Relaxed structures from a DFT study of ZrCl4 adsorbed on hydroxylated monoclinic HfO2(-111), with 2.3 terminal OH, 2.3 bridging OH and 2.3 H2O per nm²

They can include metastable forms and reference structures, such as a clean host or a free molecule. Learned potentials proposed many of the starting structures, and made any amorphous part.

A slab (Cl4H24Hf36O84Zr), relaxed in r2SCAN+rVV10 with the first 54 atoms held:
149
Lattice="11.8704 0 0 -4.9449 11.0328 0 0 0 32" pbc="T T F"
H 5.781 0.335 5.001
H 0.175 4.016 5.002
H 6.436 7.677 5
H 2.74 1.61 5.149
H 3.403 8.965 5.148
O 3.085 2.509 5.249
H 2.27 3.106 5.204
H 9.008 5.277 5.155
O -2.521 6.178 5.25
H 8.532 6.772 5.204
O 3.746 9.864 5.249
H 2.93 10.46 5.204
O 6.57 0.337 5.549
O 7.226 7.679 5.548
O 0.965 4.016 5.55
H 7.351 2.435 5.778
H 1.745 6.111 5.779
H -3.86 9.795 5.774
O 7.866 3.129 6.224
O 2.26 6.805 6.224
O -3.345 10.486 6.223
O 10.631 0.476 6.784
O 5.026 4.154 6.785
O -0.58 7.831 6.784
O 4.208 0.469 6.934
O -1.397 4.146 6.936
O 4.867 7.824 6.936
Hf 9.511 2.274 7.338
Hf 3.906 5.952 7.338
Hf -1.699 9.63 7.337
Hf 3.778 2.548 7.42
Hf -1.828 6.225 7.42
Hf 4.438 9.903 7.42
O 8.237 0.675 7.487
O 2.632 4.353 7.487
O -2.974 8.031 7.483
Hf 6.253 0.118 7.598
O 1.75 1.951 7.561
Hf 0.649 3.796 7.598
O 8.016 5.628 7.565
Hf 6.913 7.473 7.598
O 2.41 9.307 7.561
Hf 0.501 0.396 7.899
Hf 6.766 4.074 7.9
Hf 1.161 7.751 7.899
O 5.815 2.093 8.199
O 0.21 5.771 8.199
O 6.476 9.449 8.198
O -0.583 2.231 8.48
O 5.682 5.909 8.48
O 0.077 9.586 8.479
O 8.479 3.11 8.806
O 2.873 6.789 8.806
O -2.731 10.466 8.805
O -1.852 6.545 9.45
O 3.749 2.871 9.452
O 4.395 10.201 9.464
O 6.623 0.16 9.838
O 1.021 3.851 9.847
O 7.278 7.537 9.841
O 0.201 0.289 10.021
O 6.46 3.963 10.029
O 0.867 7.655 10.018
Hf 5.465 1.99 10.352
Hf -0.136 5.678 10.358
Hf 6.114 9.354 10.356
O 4.195 0.406 10.54
Hf -0.272 2.301 10.621
O -1.401 4.093 10.561
Hf 6.005 5.977 10.649
O 4.864 7.766 10.585
Hf 0.389 9.652 10.611
O 9.649 1.674 10.817
Hf 8.51 3.488 10.798
Hf 2.917 7.18 10.82
O -1.567 9.048 10.845
Hf -2.699 10.861 10.8
O 4.06 5.362 10.885
Hf 2.788 3.774 11.037
Hf -2.814 7.452 11.023
Hf 8.393 0.095 11.053
O 8.049 5.495 11.345
O 1.756 1.813 11.379
O 2.409 9.168 11.404
O 7.243 1.917 11.577
O 1.653 5.65 11.57
O -3.992 9.308 11.599
O 4.444 2.791 11.935
O -1.104 6.58 11.924
O 5.166 10.251 11.959
O -0.245 2.68 12.629
O 0.424 10.101 12.626
O 6.072 6.41 12.657
O 8.895 3.562 12.89
O -2.392 10.926 12.923
O 3.297 7.352 13.029
O 2.413 3.685 13.173
O -3.169 7.37 13.159
O 3.1 11.031 13.219
Hf 1.484 1.738 13.513
O 6.435 3.816 13.459
Hf 7.788 5.341 13.477
Hf 2.103 9.102 13.534
O 0.875 7.527 13.723
Hf -3.635 9.336 13.722
Hf 7.612 2.039 13.77
Hf 2.004 5.678 13.783
O 0.228 0.159 13.861
Hf 4.497 3.25 13.944
O 0.037 5.111 13.919
Hf -1.133 6.933 13.959
Hf 5.153 10.664 13.99
Hf -1.265 3.539 14.118
O 6.238 8.796 14.054
Hf -0.629 10.896 14.111
O 5.701 1.433 14.156
Hf 5.042 7.131 14.206
O 4.044 5.267 14.342
O 9.664 1.616 14.421
O -1.665 9.028 14.473
O 3.228 1.637 14.612
O -2.333 5.34 14.581
O 3.758 9.089 14.927
O 6.776 6.177 15.079
O 0.399 2.668 15.19
O 0.91 9.903 15.175
O 7.737 3.15 15.546
H 0.922 3.331 15.668
O 1.728 5.57 15.821
H 1.366 10.449 15.84
H 6.261 3.353 15.989
O 5.247 3.474 16.049
H 7.095 6.26 15.979
O -3.913 9.323 15.953
H 0.388 6.381 16.143
O -0.445 6.962 16.087
H 7.09 9.713 16.237
O 5.549 10.502 16.166
H 8.229 2.717 16.252
H 5.107 4.389 16.325
H -0.122 7.841 16.336
H 2.453 5.746 16.43
H 10.691 0.314 16.587
H -3.232 9.476 16.614
Cl 4.765 7 16.879
Zr 3.881 9.383 17.03
Cl 7.662 0.512 17.077
Cl 1.849 8.388 17.883
Cl 5.126 9.636 19.053

A slab (Cl4H24Hf36O84Zr), relaxed in r2SCAN+rVV10 with the first 54 atoms held:
149
Lattice="11.8704 0 0 -4.9449 11.0328 0 0 0 32" pbc="T T F"
H 5.781 0.335 5.001
H 0.175 4.016 5.002
H 6.436 7.677 5
H 2.74 1.61 5.149
H 3.403 8.965 5.148
O 3.085 2.509 5.249
H 2.27 3.106 5.204
H 9.008 5.277 5.155
O -2.521 6.178 5.25
H 8.532 6.772 5.204
O 3.746 9.864 5.249
H 2.93 10.46 5.204
O 6.57 0.337 5.549
O 7.226 7.679 5.548
O 0.965 4.016 5.55
H 7.351 2.435 5.778
H 1.745 6.111 5.779
H -3.86 9.795 5.774
O 7.866 3.129 6.224
O 2.26 6.805 6.224
O -3.345 10.486 6.223
O 10.631 0.476 6.784
O 5.026 4.154 6.785
O -0.58 7.831 6.784
O 4.208 0.469 6.934
O -1.397 4.146 6.936
O 4.867 7.824 6.936
Hf 9.511 2.274 7.338
Hf 3.906 5.952 7.338
Hf -1.699 9.63 7.337
Hf 3.778 2.548 7.42
Hf -1.828 6.225 7.42
Hf 4.438 9.903 7.42
O 8.237 0.675 7.487
O 2.632 4.353 7.487
O -2.974 8.031 7.483
Hf 6.253 0.118 7.598
O 1.75 1.951 7.561
Hf 0.649 3.796 7.598
O 8.016 5.628 7.565
Hf 6.913 7.473 7.598
O 2.41 9.307 7.561
Hf 0.501 0.396 7.899
Hf 6.766 4.074 7.9
Hf 1.161 7.751 7.899
O 5.815 2.093 8.199
O 0.21 5.771 8.199
O 6.476 9.449 8.198
O -0.583 2.231 8.48
O 5.682 5.909 8.48
O 0.077 9.586 8.479
O 8.479 3.11 8.806
O 2.873 6.789 8.806
O -2.731 10.466 8.805
O -1.865 6.534 9.447
O 3.751 2.865 9.46
O 4.402 10.215 9.458
O 6.628 0.174 9.841
O 1.011 3.84 9.839
O 7.285 7.523 9.842
O 0.203 0.3 10.025
O 6.473 3.963 10.028
O 0.861 7.656 10.02
Hf 6.12 9.35 10.347
Hf 5.47 1.998 10.358
Hf -0.142 5.67 10.352
O 4.199 0.421 10.546
O -1.405 4.086 10.592
Hf 5.999 5.969 10.613
O 4.862 7.765 10.563
Hf 0.392 9.66 10.613
Hf -0.267 2.308 10.658
O 9.651 1.672 10.841
Hf 8.521 3.47 10.826
O 4.054 5.358 10.831
Hf 2.901 7.169 10.802
O -1.561 9.053 10.848
Hf -2.7 10.875 10.799
Hf 8.394 0.095 11.047
Hf 2.786 3.781 11.037
Hf -2.81 7.462 11.02
O 1.763 1.83 11.382
O 8.045 5.464 11.392
O 2.427 9.176 11.386
O 1.63 5.613 11.547
O 7.234 1.934 11.611
O -3.983 9.327 11.582
O -1.124 6.565 11.912
O 5.163 10.218 11.939
O 4.51 2.872 11.958
O 6.049 6.386 12.616
O 0.443 10.139 12.61
O -0.259 2.677 12.681
O 3.254 7.215 12.904
O -2.366 10.946 12.919
O 8.891 3.509 13.012
O -3.183 7.412 13.144
O 8.083 0.034 13.212
O 2.443 3.704 13.177
Hf 1.477 1.744 13.526
Hf 7.76 5.387 13.491
Hf 2.134 9.06 13.5
O 0.853 7.532 13.568
Hf -3.612 9.371 13.725
Hf 7.619 1.982 13.829
O 6.519 3.81 13.777
Hf 2.008 5.694 13.774
O 0.224 0.142 13.852
Hf -1.132 6.989 13.932
Hf 4.486 3.239 13.973
O 0.044 5.164 14.017
O 6.328 8.747 14.038
Hf 5.163 10.547 13.973
O 5.677 1.437 14.101
Hf 4.984 7.16 14.093
Hf -0.603 10.889 14.107
Hf -1.223 3.62 14.251
O 4.064 5.275 14.41
O -2.377 5.444 14.512
O -1.656 9.049 14.48
O 3.253 1.637 14.624
O 3.885 8.936 14.563
O 9.659 1.551 14.689
O 0.516 2.692 15.113
O 0.975 9.868 15.138
O 6.608 6.213 15.202
O 1.961 6.322 15.732
H 7.141 6.74 15.807
H 1.515 10.082 15.933
O 7.527 1.931 15.995
H 0.514 2.342 16.027
O -0.409 7.159 16.036
O -3.924 9.489 15.99
O 5.204 3.56 16.149
H 5.43 4.504 16.12
H 0.533 6.763 16.084
O 5.372 10.452 16.149
H -0.269 8.107 16.174
H 7.08 9.909 16.225
H 6.064 3.118 16.297
H 6.855 1.35 16.375
H 2.501 5.902 16.405
H 4.783 9.736 16.434
H -3.272 9.822 16.616
Cl 9.979 3.761 16.71
Zr 9.455 1.252 16.918
Cl 2.814 10.374 17.474
Cl -0.021 1.254 17.744
Cl 8.737 1.967 19.087

A slab (Cl4H24Hf36O84Zr), relaxed in r2SCAN+rVV10 with the first 54 atoms held:
149
Lattice="11.8704 0 0 -4.9449 11.0328 0 0 0 32" pbc="T T F"
H 5.781 0.335 5.001
H 0.175 4.016 5.002
H 6.436 7.677 5
H 2.74 1.61 5.149
H 3.403 8.965 5.148
O 3.085 2.509 5.249
H 2.27 3.106 5.204
H 9.008 5.277 5.155
O -2.521 6.178 5.25
H 8.532 6.772 5.204
O 3.746 9.864 5.249
H 2.93 10.46 5.204
O 6.57 0.337 5.549
O 7.226 7.679 5.548
O 0.965 4.016 5.55
H 7.351 2.435 5.778
H 1.745 6.111 5.779
H -3.86 9.795 5.774
O 7.866 3.129 6.224
O 2.26 6.805 6.224
O -3.345 10.486 6.223
O 10.631 0.476 6.784
O 5.026 4.154 6.785
O -0.58 7.831 6.784
O 4.208 0.469 6.934
O -1.397 4.146 6.936
O 4.867 7.824 6.936
Hf 9.511 2.274 7.338
Hf 3.906 5.952 7.338
Hf -1.699 9.63 7.337
Hf 3.778 2.548 7.42
Hf -1.828 6.225 7.42
Hf 4.438 9.903 7.42
O 8.237 0.675 7.487
O 2.632 4.353 7.487
O -2.974 8.031 7.483
Hf 6.253 0.118 7.598
O 1.75 1.951 7.561
Hf 0.649 3.796 7.598
O 8.016 5.628 7.565
Hf 6.913 7.473 7.598
O 2.41 9.307 7.561
Hf 0.501 0.396 7.899
Hf 6.766 4.074 7.9
Hf 1.161 7.751 7.899
O 5.815 2.093 8.199
O 0.21 5.771 8.199
O 6.476 9.449 8.198
O -0.583 2.231 8.48
O 5.682 5.909 8.48
O 0.077 9.586 8.479
O 8.479 3.11 8.806
O 2.873 6.789 8.806
O -2.731 10.466 8.805
O 3.74 2.84 9.45
O -1.867 6.535 9.456
O 4.401 10.199 9.45
O 6.622 0.155 9.838
O 1.01 3.853 9.827
O 7.272 7.513 9.847
O 0.203 0.294 10.02
O 6.466 3.973 10.02
O 0.86 7.644 10.024
Hf 5.483 1.98 10.332
Hf -0.147 5.673 10.34
Hf 6.123 9.351 10.353
O 4.21 0.416 10.593
Hf -0.273 2.295 10.61
O -1.411 4.092 10.566
O 4.869 7.759 10.618
Hf 5.991 5.974 10.656
Hf 0.389 9.647 10.654
O 9.654 1.683 10.839
Hf 8.502 3.49 10.813
O 4.033 5.356 10.805
Hf 2.913 7.157 10.815
O -1.562 9.031 10.829
Hf -2.692 10.846 10.81
Hf 8.393 0.102 11.029
Hf 2.77 3.787 11.003
Hf -2.833 7.456 11.033
O 1.775 1.818 11.37
O 8.018 5.487 11.392
O 2.444 9.136 11.385
O 7.227 1.949 11.567
O 1.614 5.632 11.579
O -3.967 9.296 11.56
O 4.533 2.95 11.896
O -1.112 6.553 11.938
O 5.154 10.232 11.918
O -0.213 2.762 12.605
O 5.976 6.28 12.706
O 0.419 10.009 12.656
O 8.825 3.555 12.945
O -2.325 10.919 12.946
O 3.291 7.147 13.023
O 8.045 0.019 13.134
O 2.467 3.725 13.13
O -3.183 7.358 13.171
Hf 1.473 1.711 13.486
Hf 7.75 5.367 13.527
Hf 2.152 9.045 13.495
O 0.199 0.163 13.569
Hf 7.585 1.93 13.843
Hf 1.978 5.649 13.778
O 0.881 7.476 13.787
Hf -3.568 9.374 13.765
O 5.594 1.391 13.866
Hf 4.515 3.175 13.855
Hf -1.134 6.904 13.922
Hf 5.142 10.64 13.935
O 6.514 3.767 13.971
O 0.049 5.102 14.04
O 6.342 8.8 14.04
Hf -1.272 3.512 14.095
Hf -0.616 10.851 14.222
Hf 5.068 7.285 14.255
O -1.555 8.917 14.414
O 3.226 1.711 14.545
O 9.63 1.659 14.456
O 3.916 9.066 14.531
O -2.351 5.313 14.637
O 3.953 5.123 14.774
O 0.328 2.526 15.143
O 6.786 6.299 15.136
O 1.125 9.862 15.15
H 1.674 10.55 15.592
O -3.577 10.098 15.708
O 7.272 1.228 15.78
H 0.875 2.834 15.889
O 1.879 5.837 15.904
H 6.68 5.806 15.96
O 5.883 10.85 16.05
H 10.955 0.776 16.117
H 0 8.139 16.111
H 6.832 10.486 16.086
O -0.394 7.251 16.222
H 1.063 6.183 16.301
O 4.512 0.439 16.447
H 8.032 1.23 16.37
H -2.982 9.735 16.366
H 5.415 0.816 16.533
H 3.902 1.172 16.65
Cl 4.685 7.394 16.834
Zr 3.547 5.126 16.902
H -1.043 7.319 16.931
Cl 5.673 3.908 17.107
Cl 2.449 2.942 17.324
Cl 2.716 5.914 19.004

A slab (Cl4H24Hf36O84Zr), relaxed in r2SCAN+rVV10 with the first 54 atoms held:
149
Lattice="11.8704 0 0 -4.9449 11.0328 0 0 0 32" pbc="T T F"
H 5.781 0.335 5.001
H 0.175 4.016 5.002
H 6.436 7.677 5
H 2.74 1.61 5.149
H 3.403 8.965 5.148
O 3.085 2.509 5.249
H 2.27 3.106 5.204
H 9.008 5.277 5.155
O -2.521 6.178 5.25
H 8.532 6.772 5.204
O 3.746 9.864 5.249
H 2.93 10.46 5.204
O 6.57 0.337 5.549
O 7.226 7.679 5.548
O 0.965 4.016 5.55
H 7.351 2.435 5.778
H 1.745 6.111 5.779
H -3.86 9.795 5.774
O 7.866 3.129 6.224
O 2.26 6.805 6.224
O -3.345 10.486 6.223
O 10.631 0.476 6.784
O 5.026 4.154 6.785
O -0.58 7.831 6.784
O 4.208 0.469 6.934
O -1.397 4.146 6.936
O 4.867 7.824 6.936
Hf 9.511 2.274 7.338
Hf 3.906 5.952 7.338
Hf -1.699 9.63 7.337
Hf 3.778 2.548 7.42
Hf -1.828 6.225 7.42
Hf 4.438 9.903 7.42
O 8.237 0.675 7.487
O 2.632 4.353 7.487
O -2.974 8.031 7.483
Hf 6.253 0.118 7.598
O 1.75 1.951 7.561
Hf 0.649 3.796 7.598
O 8.016 5.628 7.565
Hf 6.913 7.473 7.598
O 2.41 9.307 7.561
Hf 0.501 0.396 7.899
Hf 6.766 4.074 7.9
Hf 1.161 7.751 7.899
O 5.815 2.093 8.199
O 0.21 5.771 8.199
O 6.476 9.449 8.198
O -0.583 2.231 8.48
O 5.682 5.909 8.48
O 0.077 9.586 8.479
O 8.479 3.11 8.806
O 2.873 6.789 8.806
O -2.731 10.466 8.805
O 3.736 2.847 9.461
O -1.868 6.521 9.455
O 4.405 10.193 9.46
O 6.616 0.166 9.841
O 1.015 3.833 9.843
O 7.281 7.537 9.846
O 0.204 0.285 10.022
O 6.467 3.971 10.026
O 0.858 7.644 10.018
Hf 5.453 2.002 10.357
Hf -0.135 5.67 10.354
Hf 6.124 9.346 10.358
O 4.199 0.415 10.59
Hf -0.267 2.289 10.63
O -1.393 4.089 10.606
Hf 5.997 5.98 10.649
O 4.863 7.771 10.593
Hf 0.388 9.645 10.611
O 9.64 1.678 10.805
Hf 8.516 3.503 10.802
O 4.048 5.355 10.832
Hf 2.911 7.157 10.815
O -1.578 9.045 10.818
Hf -2.7 10.854 10.807
Hf 8.396 0.092 11.021
Hf -2.815 7.447 11.035
Hf 2.787 3.769 11.053
O 1.755 1.801 11.402
O 8.035 5.491 11.38
O 2.423 9.156 11.374
O 7.236 1.942 11.566
O 1.635 5.612 11.563
O -3.989 9.306 11.618
O -1.092 6.606 11.919
O 4.506 2.899 11.951
O 5.198 10.273 11.958
O 0.397 10.012 12.62
O -0.284 2.584 12.655
O 6.039 6.378 12.653
O 8.845 3.55 12.917
O -2.397 10.921 12.947
O 3.24 7.24 12.959
O 8.019 0.001 13.135
O 2.394 3.642 13.179
O -3.167 7.362 13.182
Hf 7.727 5.385 13.528
Hf 2.132 9.051 13.495
Hf 1.474 1.715 13.558
Hf 7.601 1.96 13.692
O 6.517 3.762 13.794
Hf 1.992 5.635 13.781
O 0.889 7.487 13.809
Hf -3.633 9.323 13.755
O -0.005 5.077 13.862
O 0.243 0.125 14.018
O 5.635 1.389 13.954
Hf 4.487 3.236 13.998
Hf -1.129 6.892 13.953
Hf 5.127 10.606 13.979
Hf -1.284 3.51 14.124
O 6.309 8.756 14.071
Hf -0.616 10.863 14.096
Hf 4.973 7.178 14.204
O 4.018 5.248 14.318
O 9.571 1.619 14.462
O -1.607 9 14.487
O -2.368 5.321 14.581
O 3.87 9.06 14.558
O 3.234 1.633 14.668
O 0.392 2.694 15.195
O 6.621 6.099 15.182
O 1.01 9.944 15.19
H 0.893 3.398 15.646
H 1.546 10.569 15.698
O 1.663 5.391 15.815
O 7.252 1.579 15.901
O -3.652 9.053 16.013
H 6.482 2.171 16.122
O 5.286 3.479 16.116
O -0.428 6.937 16.111
H 0.359 6.299 16.161
H -0.031 7.812 16.224
H -2.721 8.885 16.224
O 5.39 10.491 16.273
H 2.414 5.523 16.405
H 7.975 1.893 16.47
H 7.709 8.41 16.56
H 5.183 9.606 16.615
H 6.255 10.743 16.617
H 4.679 3.217 16.824
Cl 4.369 7.15 16.754
Zr 6.296 5.3 16.983
Cl 8.362 4.009 17.234
Cl 7.41 7.125 18.209
Cl 4.943 4.562 18.875

A slab (Cl4H24Hf36O84Zr), relaxed in r2SCAN+rVV10 with the first 54 atoms held:
149
Lattice="11.8704 0 0 -4.9449 11.0328 0 0 0 32" pbc="T T F"
H 5.781 0.335 5.001
H 0.175 4.016 5.002
H 6.436 7.677 5
H 2.74 1.61 5.149
H 3.403 8.965 5.148
O 3.085 2.509 5.249
H 2.27 3.106 5.204
H 9.008 5.277 5.155
O -2.521 6.178 5.25
H 8.532 6.772 5.204
O 3.746 9.864 5.249
H 2.93 10.46 5.204
O 6.57 0.337 5.549
O 7.226 7.679 5.548
O 0.965 4.016 5.55
H 7.351 2.435 5.778
H 1.745 6.111 5.779
H -3.86 9.795 5.774
O 7.866 3.129 6.224
O 2.26 6.805 6.224
O -3.345 10.486 6.223
O 10.631 0.476 6.784
O 5.026 4.154 6.785
O -0.58 7.831 6.784
O 4.208 0.469 6.934
O -1.397 4.146 6.936
O 4.867 7.824 6.936
Hf 9.511 2.274 7.338
Hf 3.906 5.952 7.338
Hf -1.699 9.63 7.337
Hf 3.778 2.548 7.42
Hf -1.828 6.225 7.42
Hf 4.438 9.903 7.42
O 8.237 0.675 7.487
O 2.632 4.353 7.487
O -2.974 8.031 7.483
Hf 6.253 0.118 7.598
O 1.75 1.951 7.561
Hf 0.649 3.796 7.598
O 8.016 5.628 7.565
Hf 6.913 7.473 7.598
O 2.41 9.307 7.561
Hf 0.501 0.396 7.899
Hf 6.766 4.074 7.9
Hf 1.161 7.751 7.899
O 5.815 2.093 8.199
O 0.21 5.771 8.199
O 6.476 9.449 8.198
O -0.583 2.231 8.48
O 5.682 5.909 8.48
O 0.077 9.586 8.479
O 8.479 3.11 8.806
O 2.873 6.789 8.806
O -2.731 10.466 8.805
O 4.399 10.192 9.446
O 3.727 2.821 9.453
O -1.861 6.53 9.47
O 6.608 0.154 9.835
O 1.015 3.842 9.835
O 7.274 7.511 9.845
O 0.202 0.286 10.016
O 6.472 3.978 10.028
O 0.866 7.644 10.024
Hf 5.463 1.988 10.349
Hf -0.137 5.672 10.353
Hf 6.123 9.343 10.357
Hf -0.265 2.286 10.604
O -1.398 4.101 10.592
O 4.861 7.765 10.631
Hf 0.39 9.644 10.644
O 4.212 0.406 10.665
Hf 5.991 5.981 10.665
O 9.652 1.686 10.794
Hf 8.51 3.494 10.802
O 4.026 5.361 10.804
Hf 2.905 7.15 10.812
O -1.568 9.029 10.786
Hf -2.704 10.818 10.816
Hf 8.401 0.105 11.003
Hf 2.782 3.777 11.023
Hf -2.823 7.464 11.042
O 1.771 1.775 11.395
O 8.048 5.499 11.393
O 2.454 9.153 11.367
O 7.234 1.933 11.551
O 1.612 5.625 11.598
O -3.981 9.281 11.559
O 4.524 2.953 11.9
O 5.171 10.282 11.916
O -1.04 6.635 11.966
O -0.248 2.686 12.602
O 5.999 6.305 12.685
O 0.395 9.867 12.673
O 8.828 3.509 12.905
O 3.124 7.218 13.008
O -2.371 10.81 12.998
O 2.398 3.664 13.127
O 3.082 11.021 13.131
O -3.122 7.385 13.206
Hf 1.454 1.699 13.508
Hf 7.709 5.351 13.499
Hf 2.19 9.074 13.468
O 0.207 0.138 13.751
O 5.588 1.371 13.811
Hf 7.583 1.942 13.765
Hf 2.031 5.573 13.835
Hf -3.674 9.304 13.846
Hf 4.471 3.221 13.914
O 6.524 3.757 13.889
O 6.267 8.767 13.934
Hf 5.128 10.605 13.95
O 0.026 5.128 13.963
Hf -1.17 6.827 13.971
Hf -1.28 3.477 14.086
Hf -0.657 10.909 14.158
O 4.061 5.222 14.324
Hf 4.972 7.192 14.301
O 9.613 1.633 14.456
O 3.204 1.684 14.541
O 0.977 7.536 14.503
O 9.482 5.247 14.556
O -1.278 8.86 14.574
O 3.896 9.051 14.558
O 6.778 6.293 15.114
O 1.23 10.102 15.131
O 0.367 2.626 15.157
H 0.915 3.321 15.596
H 1.668 10.923 15.55
O 7.197 1.396 15.771
O 1.869 4.853 15.814
O -3.838 9.335 15.845
H 7.161 6.671 15.912
O 5.064 3.175 16.135
O 5.803 10.686 16.107
H 5.789 2.51 16.244
H 2.738 4.686 16.198
H 6.628 10.116 16.199
H 11.058 0.558 16.252
Zr 0.333 8.569 16.309
H 7.94 1.326 16.38
H 5.449 4.035 16.36
H -3.076 9.47 16.423
H 1.492 6.035 16.683
Cl -1.467 6.941 16.797
Cl 4.492 7.076 16.765
Cl -1.12 10.734 16.755
O 1.427 6.92 17.198
H 2.348 7.157 17.423
Cl 1.628 9.604 18.071
